Relaxed structures from a DFT study of bis(cyclopentadienyl)ruthenium adsorbed on TiN(111), with a full layer of F in the places of the next N

They can include metastable forms and reference structures, such as a clean host or a free molecule. Learned potentials proposed many of the starting structures, and made any amorphous part.

A slab (C10F12H10N36O12RuTi48), relaxed in r2SCAN+rVV10 with the first 48 atoms held:
129
Lattice="10.3475 0 0 -5.1737 8.9612 0 0 0 30" pbc="T T F"
O 1.725 0 6
O 6.898 0 6
O -0.862 1.494 6
O 4.312 1.494 6
O 1.725 2.987 6
O 6.898 2.987 6
O -0.862 4.481 6
O 4.312 4.481 6
O -3.449 5.974 6
O 1.725 5.974 6
O -0.862 7.468 6
O 4.312 7.468 6
Ti 3.449 0 6.95
Ti 8.623 0 6.95
Ti 0.862 1.494 6.95
Ti 6.036 1.494 6.95
Ti -1.725 2.987 6.95
Ti 3.449 2.987 6.95
Ti 0.862 4.481 6.95
Ti 6.036 4.481 6.95
Ti -1.725 5.974 6.95
Ti 3.449 5.974 6.95
Ti -4.312 7.468 6.95
Ti 0.862 7.468 6.95
N 0 0 8.17
N 5.174 0 8.17
N 2.587 1.494 8.17
N 7.761 1.494 8.17
N 0 2.987 8.17
N 5.174 2.987 8.17
N -2.587 4.481 8.17
N 2.587 4.481 8.17
N 0 5.974 8.17
N 5.174 5.974 8.17
N -2.587 7.468 8.17
N 2.587 7.468 8.17
Ti 1.725 0 9.389
Ti 6.898 0 9.389
Ti -0.862 1.494 9.389
Ti 4.312 1.494 9.389
Ti 1.725 2.987 9.389
Ti 6.898 2.987 9.389
Ti -0.862 4.481 9.389
Ti 4.312 4.481 9.389
Ti -3.449 5.974 9.389
Ti 1.725 5.974 9.389
Ti -0.862 7.468 9.389
Ti 4.312 7.468 9.389
N 3.449 0 10.621
N 8.623 0 10.619
N 0.862 1.493 10.619
N 6.036 1.493 10.62
N -1.725 2.987 10.621
N 3.449 2.986 10.619
N 0.862 4.481 10.62
N 6.036 4.48 10.62
N -1.724 5.973 10.619
N 3.449 5.974 10.621
N -4.312 7.467 10.62
N 0.862 7.467 10.619
Ti 0 0.002 11.869
Ti 5.175 0 11.87
Ti 2.587 1.496 11.87
Ti 7.762 1.492 11.87
Ti 0.002 2.987 11.867
Ti 5.173 2.989 11.867
Ti -2.587 4.483 11.87
Ti 2.588 4.48 11.87
Ti 0 5.976 11.87
Ti 5.176 5.974 11.871
Ti -2.586 7.467 11.867
Ti 2.587 7.471 11.867
N 1.723 0.001 13.082
N 4.31 1.493 13.085
N 9.485 1.49 13.076
N 1.725 2.985 13.076
N 6.897 2.987 13.082
N -0.863 4.481 13.085
N 4.312 4.479 13.077
N 1.723 5.974 13.081
N 6.898 5.971 13.076
N -0.861 7.466 13.076
N 4.311 7.468 13.085
N 1.724 8.959 13.076
Ti 8.615 0.001 14.166
Ti 0.856 1.498 14.164
Ti 6.038 1.487 14.165
Ti 3.445 2.99 14.165
Ti 8.626 2.977 14.165
Ti 0.865 4.47 14.166
Ti 6.031 4.481 14.165
Ti -1.732 5.98 14.165
Ti 3.446 5.967 14.165
Ti -4.305 7.46 14.165
Ti 0.861 7.469 14.164
Ti -1.726 8.949 14.166
F 5.175 0.003 15.422
F 2.588 1.495 15.413
F 7.759 1.496 15.422
F -0.001 2.989 15.423
F 5.175 2.986 15.413
F 2.588 4.481 15.422
F 7.761 4.477 15.412
F 0.001 5.972 15.406
F 5.171 5.974 15.421
F -2.588 7.469 15.423
F 2.587 7.466 15.415
F 5.173 8.96 15.406
H 1.707 0.564 17.493
H -1.671 5.355 17.527
H 5.518 7.186 17.526
H -0.317 7.699 17.497
C 1.398 0.017 18.37
C -1.355 5.922 18.389
C -0.639 7.159 18.373
C 5.853 7.743 18.386
Ru -2.562 7.46 19.355
C 1.633 0.409 19.723
C -0.419 7.558 19.727
C -1.578 5.558 19.752
C 5.645 7.372 19.75
H 2.147 1.302 20.044
H 0.101 8.448 20.047
H -2.087 4.671 20.096
H 5.128 6.49 20.095
C -0.998 6.569 20.579
C -4.113 8.377 20.576
H -0.994 6.58 21.657
H -4.105 8.387 21.655

A slab (C10F12H10N36O12RuTi48), relaxed in r2SCAN+rVV10 with the first 48 atoms held:
129
Lattice="10.3475 0 0 -5.1737 8.9612 0 0 0 30" pbc="T T F"
O 1.725 0 6
O 6.898 0 6
O -0.862 1.494 6
O 4.312 1.494 6
O 1.725 2.987 6
O 6.898 2.987 6
O -0.862 4.481 6
O 4.312 4.481 6
O -3.449 5.974 6
O 1.725 5.974 6
O -0.862 7.468 6
O 4.312 7.468 6
Ti 3.449 0 6.95
Ti 8.623 0 6.95
Ti 0.862 1.494 6.95
Ti 6.036 1.494 6.95
Ti -1.725 2.987 6.95
Ti 3.449 2.987 6.95
Ti 0.862 4.481 6.95
Ti 6.036 4.481 6.95
Ti -1.725 5.974 6.95
Ti 3.449 5.974 6.95
Ti -4.312 7.468 6.95
Ti 0.862 7.468 6.95
N 0 0 8.17
N 5.174 0 8.17
N 2.587 1.494 8.17
N 7.761 1.494 8.17
N 0 2.987 8.17
N 5.174 2.987 8.17
N -2.587 4.481 8.17
N 2.587 4.481 8.17
N 0 5.974 8.17
N 5.174 5.974 8.17
N -2.587 7.468 8.17
N 2.587 7.468 8.17
Ti 1.725 0 9.389
Ti 6.898 0 9.389
Ti -0.862 1.494 9.389
Ti 4.312 1.494 9.389
Ti 1.725 2.987 9.389
Ti 6.898 2.987 9.389
Ti -0.862 4.481 9.389
Ti 4.312 4.481 9.389
Ti -3.449 5.974 9.389
Ti 1.725 5.974 9.389
Ti -0.862 7.468 9.389
Ti 4.312 7.468 9.389
N 8.622 0.001 10.62
N 0.862 1.493 10.625
N 6.037 1.493 10.62
N 3.449 2.988 10.619
N 8.622 2.986 10.618
N 0.864 4.48 10.619
N 6.036 4.48 10.625
N -1.726 5.976 10.62
N 3.448 5.972 10.618
N -4.309 7.468 10.619
N 0.862 7.468 10.625
N -1.725 8.959 10.619
Ti 5.17 0.008 11.869
Ti 2.596 1.494 11.866
Ti 7.761 1.496 11.866
Ti -0.003 2.994 11.871
Ti 5.171 2.982 11.873
Ti -2.578 4.48 11.87
Ti 2.588 4.482 11.868
Ti -0.003 5.968 11.868
Ti 5.169 5.982 11.866
Ti -2.586 7.47 11.872
Ti 2.595 7.468 11.871
Ti 5.17 8.956 11.87
N 6.9 0.004 13.09
N 4.311 1.492 13.057
N 9.479 1.492 13.087
N 1.728 2.99 13.09
N 6.902 2.982 13.086
N -0.862 4.477 13.057
N 4.306 4.481 13.087
N -3.446 5.979 13.09
N 1.727 5.968 13.087
N -0.87 7.467 13.088
N 4.308 7.465 13.056
N -3.446 8.955 13.088
Ti 3.461 0.023 14.17
Ti 0.861 1.486 14.166
Ti 6.009 1.495 14.166
Ti -1.715 3.004 14.166
Ti 3.463 2.961 14.167
Ti 0.834 4.48 14.166
Ti 6.035 4.478 14.166
Ti -1.708 5.945 14.169
Ti 3.461 5.991 14.166
Ti 0.857 7.462 14.165
Ti 6.001 7.466 14.168
Ti 3.465 8.937 14.167
F -2.59 7.465 15.346
F -0.001 0.01 15.435
F 2.578 1.502 15.43
F 7.761 1.493 15.391
F 0.004 2.98 15.43
F 5.178 2.994 15.435
F 2.587 4.479 15.389
F 7.752 4.476 15.431
F 0.011 5.976 15.434
F 5.174 5.965 15.432
F 2.578 7.468 15.43
F 0.014 8.959 15.427
H 3.874 0.642 18.066
H -0.165 7.156 18.074
C -1.223 7.364 18.117
C -1.824 8.661 18.112
H 1.198 0.32 18.173
H -2.141 5.32 18.186
C -2.269 6.392 18.177
H 5.851 6.635 18.248
C -3.517 7.088 18.21
C -3.242 8.49 18.17
Ru -2.347 7.635 19.961
H 4.054 0.686 21.69
H -0.037 7.178 21.69
C -1.09 7.408 21.725
C -1.664 8.717 21.724
H 1.373 0.421 21.801
H -2.049 5.386 21.801
C -2.156 6.459 21.784
C -3.389 7.181 21.819
C -3.084 8.576 21.782
H 5.972 6.748 21.87

A slab (C10F12H10N36O12RuTi48), relaxed in r2SCAN+rVV10 with the first 48 atoms held:
129
Lattice="10.3475 0 0 -5.1737 8.9612 0 0 0 30" pbc="T T F"
O 1.725 0 6
O 6.898 0 6
O -0.862 1.494 6
O 4.312 1.494 6
O 1.725 2.987 6
O 6.898 2.987 6
O -0.862 4.481 6
O 4.312 4.481 6
O -3.449 5.974 6
O 1.725 5.974 6
O -0.862 7.468 6
O 4.312 7.468 6
Ti 3.449 0 6.95
Ti 8.623 0 6.95
Ti 0.862 1.494 6.95
Ti 6.036 1.494 6.95
Ti -1.725 2.987 6.95
Ti 3.449 2.987 6.95
Ti 0.862 4.481 6.95
Ti 6.036 4.481 6.95
Ti -1.725 5.974 6.95
Ti 3.449 5.974 6.95
Ti -4.312 7.468 6.95
Ti 0.862 7.468 6.95
N 0 0 8.17
N 5.174 0 8.17
N 2.587 1.494 8.17
N 7.761 1.494 8.17
N 0 2.987 8.17
N 5.174 2.987 8.17
N -2.587 4.481 8.17
N 2.587 4.481 8.17
N 0 5.974 8.17
N 5.174 5.974 8.17
N -2.587 7.468 8.17
N 2.587 7.468 8.17
Ti 1.725 0 9.389
Ti 6.898 0 9.389
Ti -0.862 1.494 9.389
Ti 4.312 1.494 9.389
Ti 1.725 2.987 9.389
Ti 6.898 2.987 9.389
Ti -0.862 4.481 9.389
Ti 4.312 4.481 9.389
Ti -3.449 5.974 9.389
Ti 1.725 5.974 9.389
Ti -0.862 7.468 9.389
Ti 4.312 7.468 9.389
N 3.45 0 10.619
N 8.623 0 10.623
N 0.862 1.494 10.619
N 6.036 1.492 10.619
N -1.724 2.986 10.619
N 3.449 2.987 10.623
N 0.861 4.48 10.619
N 6.035 4.482 10.619
N -1.725 5.974 10.623
N 3.451 5.974 10.619
N 0.861 7.468 10.619
N 6.035 7.466 10.619
Ti 0.006 0.002 11.867
Ti 5.175 0.001 11.866
Ti 2.585 1.491 11.872
Ti 7.759 1.498 11.872
Ti 0.001 2.988 11.867
Ti 5.18 2.988 11.868
Ti 2.584 4.486 11.867
Ti 7.759 4.477 11.867
Ti 0.006 5.975 11.872
Ti 5.175 5.975 11.873
Ti -2.588 7.474 11.868
Ti 2.584 7.465 11.867
N 1.724 -0.001 13.063
N -0.86 1.495 13.089
N 4.314 1.49 13.084
N 1.72 2.987 13.083
N 6.898 2.983 13.063
N -0.86 4.476 13.084
N 4.314 4.484 13.09
N 1.721 5.972 13.062
N 6.893 5.974 13.084
N -0.861 7.47 13.089
N 4.314 7.463 13.085
N 1.72 8.96 13.083
Ti 3.428 -0.001 14.165
Ti 0.873 1.475 14.166
Ti 6.042 1.505 14.165
Ti 3.446 2.984 14.166
Ti 8.602 2.988 14.165
Ti 0.871 4.491 14.166
Ti 6.051 4.457 14.168
Ti -1.732 5.968 14.165
Ti 3.421 5.974 14.167
Ti -4.3 7.484 14.168
Ti 0.875 7.45 14.166
Ti 3.446 8.953 14.166
F 5.174 -0.001 15.398
F 10.34 0.008 15.425
F 2.59 1.498 15.433
F 7.764 1.49 15.426
F 0 2.986 15.398
F 5.167 2.982 15.425
F -2.575 4.48 15.432
F 2.587 4.474 15.428
F -0.006 5.975 15.425
F 5.17 5.972 15.353
F -2.574 7.469 15.425
F 2.586 7.475 15.434
H -2.655 5.945 18.038
H 6.033 3.82 18.15
C 6.615 5.983 18.101
C 5.818 7.169 18.124
H -4.161 8.183 18.084
C 5.736 4.858 18.159
C 4.395 5.348 18.221
C 4.445 6.777 18.199
H 3.595 7.442 18.224
H 3.5 4.745 18.264
Ru 5.493 6.052 19.964
H -2.472 6.001 21.657
C 6.798 6.037 21.707
C 5.997 7.22 21.731
H -3.984 8.234 21.703
H 6.222 3.873 21.771
C 5.922 4.909 21.767
C 4.58 5.396 21.829
C 4.627 6.823 21.807
H 3.777 7.486 21.846
H 3.689 4.791 21.888

A slab (C10F12H10N36O12RuTi48), relaxed in r2SCAN+rVV10 with the first 48 atoms held:
129
Lattice="10.3475 0 0 -5.1737 8.9612 0 0 0 30" pbc="T T F"
O 1.725 0 6
O 6.898 0 6
O -0.862 1.494 6
O 4.312 1.494 6
O 1.725 2.987 6
O 6.898 2.987 6
O -0.862 4.481 6
O 4.312 4.481 6
O -3.449 5.974 6
O 1.725 5.974 6
O -0.862 7.468 6
O 4.312 7.468 6
Ti 3.449 0 6.95
Ti 8.623 0 6.95
Ti 0.862 1.494 6.95
Ti 6.036 1.494 6.95
Ti -1.725 2.987 6.95
Ti 3.449 2.987 6.95
Ti 0.862 4.481 6.95
Ti 6.036 4.481 6.95
Ti -1.725 5.974 6.95
Ti 3.449 5.974 6.95
Ti -4.312 7.468 6.95
Ti 0.862 7.468 6.95
N 0 0 8.17
N 5.174 0 8.17
N 2.587 1.494 8.17
N 7.761 1.494 8.17
N 0 2.987 8.17
N 5.174 2.987 8.17
N -2.587 4.481 8.17
N 2.587 4.481 8.17
N 0 5.974 8.17
N 5.174 5.974 8.17
N -2.587 7.468 8.17
N 2.587 7.468 8.17
Ti 1.725 0 9.389
Ti 6.898 0 9.389
Ti -0.862 1.494 9.389
Ti 4.312 1.494 9.389
Ti 1.725 2.987 9.389
Ti 6.898 2.987 9.389
Ti -0.862 4.481 9.389
Ti 4.312 4.481 9.389
Ti -3.449 5.974 9.389
Ti 1.725 5.974 9.389
Ti -0.862 7.468 9.389
Ti 4.312 7.468 9.389
N 3.449 0.001 10.621
N 8.623 -0.001 10.619
N 0.863 1.493 10.619
N 6.035 1.493 10.622
N -1.725 2.988 10.621
N 3.449 2.987 10.619
N 0.862 4.48 10.622
N 6.037 4.48 10.619
N -1.725 5.973 10.619
N 3.448 5.974 10.621
N -4.312 7.468 10.622
N 0.863 7.467 10.619
Ti -0.001 0.004 11.872
Ti 2.587 1.497 11.868
Ti 7.763 1.494 11.868
Ti 0 2.985 11.868
Ti 5.173 2.99 11.868
Ti -2.587 4.483 11.871
Ti 2.59 4.48 11.872
Ti 0.001 5.977 11.868
Ti 5.174 5.972 11.867
Ti -2.584 7.468 11.868
Ti 2.586 7.47 11.868
Ti 0.001 8.959 11.871
N 1.724 0.001 13.088
N 4.309 1.494 13.083
N 9.485 1.49 13.071
N 1.726 2.986 13.08
N 6.899 2.989 13.088
N -0.865 4.48 13.082
N 4.31 4.478 13.072
N -3.448 5.97 13.077
N 1.724 5.976 13.088
N -0.861 7.466 13.071
N 4.309 7.468 13.083
N 1.724 8.958 13.079
Ti 8.617 0.006 14.165
Ti 0.851 1.5 14.165
Ti 6.035 1.486 14.167
Ti -1.715 2.972 14.166
Ti 3.449 2.992 14.166
Ti 0.858 4.472 14.167
Ti 6.021 4.485 14.163
Ti -1.723 5.982 14.162
Ti 3.456 5.964 14.166
Ti 0.851 7.469 14.169
Ti 6.037 7.454 14.166
Ti -1.719 8.949 14.165
F 0.001 -0.001 15.403
F 5.173 0.003 15.427
F 2.586 1.49 15.41
F 7.757 1.495 15.421
F 0.002 2.99 15.427
F 5.177 2.988 15.42
F 2.585 4.483 15.421
F 7.761 4.479 15.394
F -0.002 5.973 15.423
F 5.171 5.976 15.427
F -2.586 7.469 15.421
F 2.59 7.466 15.412
H 6.194 4.468 17.525
H -1.782 5.778 17.543
H 4.384 7.637 17.543
H -3.599 8.953 17.49
C 6.742 4.789 18.398
C -2.355 5.481 18.407
C 4.96 7.949 18.4
C -4.138 8.644 18.372
Ru -3.867 6.723 19.367
C -3.728 8.868 19.722
C 6.34 4.585 19.754
C -1.985 5.704 19.768
C 4.6 7.744 19.767
H 2.346 0.412 20.034
H 5.441 4.086 20.08
H -1.087 6.198 20.107
H 3.708 7.252 20.12
C 7.343 5.15 20.601
C -4.722 8.313 20.584
H 7.332 5.153 21.68
H -4.705 8.326 21.662

A slab (C10F12H10N36O12RuTi48), relaxed in r2SCAN+rVV10 with the first 48 atoms held:
129
Lattice="10.3475 0 0 -5.1737 8.9612 0 0 0 30" pbc="T T F"
O 1.725 0 6
O 6.898 0 6
O -0.862 1.494 6
O 4.312 1.494 6
O 1.725 2.987 6
O 6.898 2.987 6
O -0.862 4.481 6
O 4.312 4.481 6
O -3.449 5.974 6
O 1.725 5.974 6
O -0.862 7.468 6
O 4.312 7.468 6
Ti 3.449 0 6.95
Ti 8.623 0 6.95
Ti 0.862 1.494 6.95
Ti 6.036 1.494 6.95
Ti -1.725 2.987 6.95
Ti 3.449 2.987 6.95
Ti 0.862 4.481 6.95
Ti 6.036 4.481 6.95
Ti -1.725 5.974 6.95
Ti 3.449 5.974 6.95
Ti -4.312 7.468 6.95
Ti 0.862 7.468 6.95
N 0 0 8.17
N 5.174 0 8.17
N 2.587 1.494 8.17
N 7.761 1.494 8.17
N 0 2.987 8.17
N 5.174 2.987 8.17
N -2.587 4.481 8.17
N 2.587 4.481 8.17
N 0 5.974 8.17
N 5.174 5.974 8.17
N -2.587 7.468 8.17
N 2.587 7.468 8.17
Ti 1.725 0 9.389
Ti 6.898 0 9.389
Ti -0.862 1.494 9.389
Ti 4.312 1.494 9.389
Ti 1.725 2.987 9.389
Ti 6.898 2.987 9.389
Ti -0.862 4.481 9.389
Ti 4.312 4.481 9.389
Ti -3.449 5.974 9.389
Ti 1.725 5.974 9.389
Ti -0.862 7.468 9.389
Ti 4.312 7.468 9.389
N 3.449 -0.001 10.619
N 8.622 0 10.619
N 0.863 1.493 10.622
N 6.037 1.493 10.621
N -1.725 2.986 10.619
N 3.449 2.987 10.619
N 0.864 4.48 10.621
N 6.036 4.48 10.622
N -1.725 5.974 10.618
N 3.448 5.973 10.619
N -4.311 7.468 10.62
N 0.863 7.468 10.622
Ti 5.171 0.003 11.871
Ti 10.345 0 11.87
Ti 2.592 1.495 11.867
Ti 7.764 1.494 11.867
Ti -0.003 2.99 11.871
Ti 5.171 2.987 11.87
Ti -2.582 4.481 11.869
Ti 2.591 4.481 11.87
Ti -0.003 5.974 11.867
Ti 5.17 5.977 11.867
Ti -2.583 7.468 11.868
Ti 2.591 7.469 11.871
N 6.9 0.001 13.087
N 4.31 1.494 13.07
N 9.483 1.491 13.078
N 1.727 2.988 13.087
N 6.9 2.986 13.086
N -0.865 4.478 13.07
N 4.306 4.48 13.078
N -3.446 5.974 13.084
N 1.727 5.972 13.085
N -0.866 7.468 13.078
N 4.307 7.467 13.071
N -3.448 8.959 13.085
Ti 3.458 0.006 14.163
Ti 0.855 1.49 14.167
Ti 6.021 1.492 14.168
Ti -1.715 2.984 14.165
Ti 3.459 2.976 14.168
Ti 0.845 4.48 14.166
Ti 6.024 4.481 14.163
Ti -1.711 5.965 14.165
Ti 3.46 5.977 14.167
Ti 0.853 7.462 14.166
Ti 6.018 7.462 14.162
Ti 3.457 8.954 14.168
F 2.584 1.492 15.416
F 7.758 1.495 15.406
F 0.004 2.988 15.426
F 5.18 2.993 15.43
F 2.585 4.481 15.403
F 7.756 4.481 15.399
F 0.004 5.975 15.432
F 5.179 5.975 15.431
F -2.59 7.467 15.388
F 2.583 7.467 15.415
F -5.169 8.959 15.426
F 0.001 8.957 15.429
H -1.002 4.374 17.462
H -4.052 7.658 17.535
H -1.367 8.026 17.54
H 6.67 4.007 17.646
C -1.577 4.315 18.371
C -3.417 7.732 18.404
C -2.001 7.927 18.407
C 7.357 4.122 18.469
Ru -2.465 6.032 19.381
C -1.052 4.405 19.697
C -3.856 7.664 19.762
C -1.566 7.978 19.766
C 7.011 4.093 19.855
H -0.014 4.543 19.958
H 5.474 7.53 20.092
H -0.55 8.121 20.101
H 6.019 3.957 20.257
C -2.139 4.268 20.613
C -2.711 7.815 20.604
H -2.067 4.288 21.689
H -2.713 7.813 21.683

A slab (C10F12H10N36O12RuTi48), relaxed in r2SCAN+rVV10 with the first 48 atoms held:
129
Lattice="10.3475 0 0 -5.1737 8.9612 0 0 0 30" pbc="T T F"
O 1.725 0 6
O 6.898 0 6
O -0.862 1.494 6
O 4.312 1.494 6
O 1.725 2.987 6
O 6.898 2.987 6
O -0.862 4.481 6
O 4.312 4.481 6
O -3.449 5.974 6
O 1.725 5.974 6
O -0.862 7.468 6
O 4.312 7.468 6
Ti 3.449 0 6.95
Ti 8.623 0 6.95
Ti 0.862 1.494 6.95
Ti 6.036 1.494 6.95
Ti -1.725 2.987 6.95
Ti 3.449 2.987 6.95
Ti 0.862 4.481 6.95
Ti 6.036 4.481 6.95
Ti -1.725 5.974 6.95
Ti 3.449 5.974 6.95
Ti -4.312 7.468 6.95
Ti 0.862 7.468 6.95
N 0 0 8.17
N 5.174 0 8.17
N 2.587 1.494 8.17
N 7.761 1.494 8.17
N 0 2.987 8.17
N 5.174 2.987 8.17
N -2.587 4.481 8.17
N 2.587 4.481 8.17
N 0 5.974 8.17
N 5.174 5.974 8.17
N -2.587 7.468 8.17
N 2.587 7.468 8.17
Ti 1.725 0 9.389
Ti 6.898 0 9.389
Ti -0.862 1.494 9.389
Ti 4.312 1.494 9.389
Ti 1.725 2.987 9.389
Ti 6.898 2.987 9.389
Ti -0.862 4.481 9.389
Ti 4.312 4.481 9.389
Ti -3.449 5.974 9.389
Ti 1.725 5.974 9.389
Ti -0.862 7.468 9.389
Ti 4.312 7.468 9.389
N 3.449 0 10.623
N 0.862 1.493 10.618
N 6.035 1.495 10.62
N -1.725 2.987 10.623
N 3.45 2.986 10.619
N 0.861 4.481 10.62
N 6.035 4.479 10.619
N -1.724 5.974 10.619
N 3.449 5.974 10.623
N -4.312 7.468 10.62
N 0.862 7.466 10.618
N 3.449 8.96 10.619
Ti 0 0.002 11.867
Ti 5.179 0 11.867
Ti 2.585 1.499 11.868
Ti 7.76 1.49 11.868
Ti 0.004 2.988 11.871
Ti 5.173 2.988 11.873
Ti -2.589 4.486 11.867
Ti 2.586 4.477 11.868
Ti -0.001 5.976 11.867
Ti 5.178 5.975 11.868
Ti -2.587 7.464 11.872
Ti 2.585 7.473 11.871
N 1.722 0 13.085
N 4.311 1.497 13.087
N 9.485 1.489 13.081
N 1.723 2.985 13.068
N 6.893 2.986 13.087
N -0.864 4.483 13.085
N 4.313 4.475 13.083
N -3.449 5.974 13.066
N 1.72 5.973 13.084
N -0.861 7.464 13.083
N 4.312 7.47 13.085
N 1.725 8.957 13.067
Ti 8.605 0 14.167
Ti 0.864 1.503 14.164
Ti 6.044 1.471 14.167
Ti 3.427 2.988 14.171
Ti 8.621 2.98 14.166
Ti 0.867 4.465 14.165
Ti 6.041 4.497 14.167
Ti -1.742 5.973 14.167
Ti 3.449 5.967 14.165
Ti 0.864 7.478 14.167
Ti 6.042 7.451 14.165
Ti -1.723 8.958 14.167
F 2.579 1.483 15.422
F 7.765 1.497 15.43
F -0.003 2.987 15.428
F 5.179 2.986 15.36
F -2.582 4.477 15.424
F 2.576 4.493 15.425
F 0 5.973 15.403
F 5.17 5.983 15.427
F -2.585 7.473 15.429
F 2.589 7.462 15.424
F -0.004 8.957 15.432
F 5.173 8.959 15.401
H 2.638 2.911 17.971
H 3.989 5.243 18.037
C 3.708 3.021 18.065
C 4.423 4.257 18.102
H 4.429 0.902 18.157
C 4.657 1.957 18.164
C 5.816 3.957 18.223
H 6.89 1.995 18.347
C 5.96 2.536 18.262
H 6.619 4.678 18.266
Ru 4.759 3.18 19.963
H 2.322 3.051 21.575
H 3.739 5.342 21.65
C 3.394 3.13 21.66
C 4.145 4.344 21.698
H 4.052 0.992 21.771
C 4.311 2.039 21.764
C 5.527 4.004 21.827
C 5.629 2.58 21.868
H 6.347 4.701 21.892
H 6.541 2.012 21.969
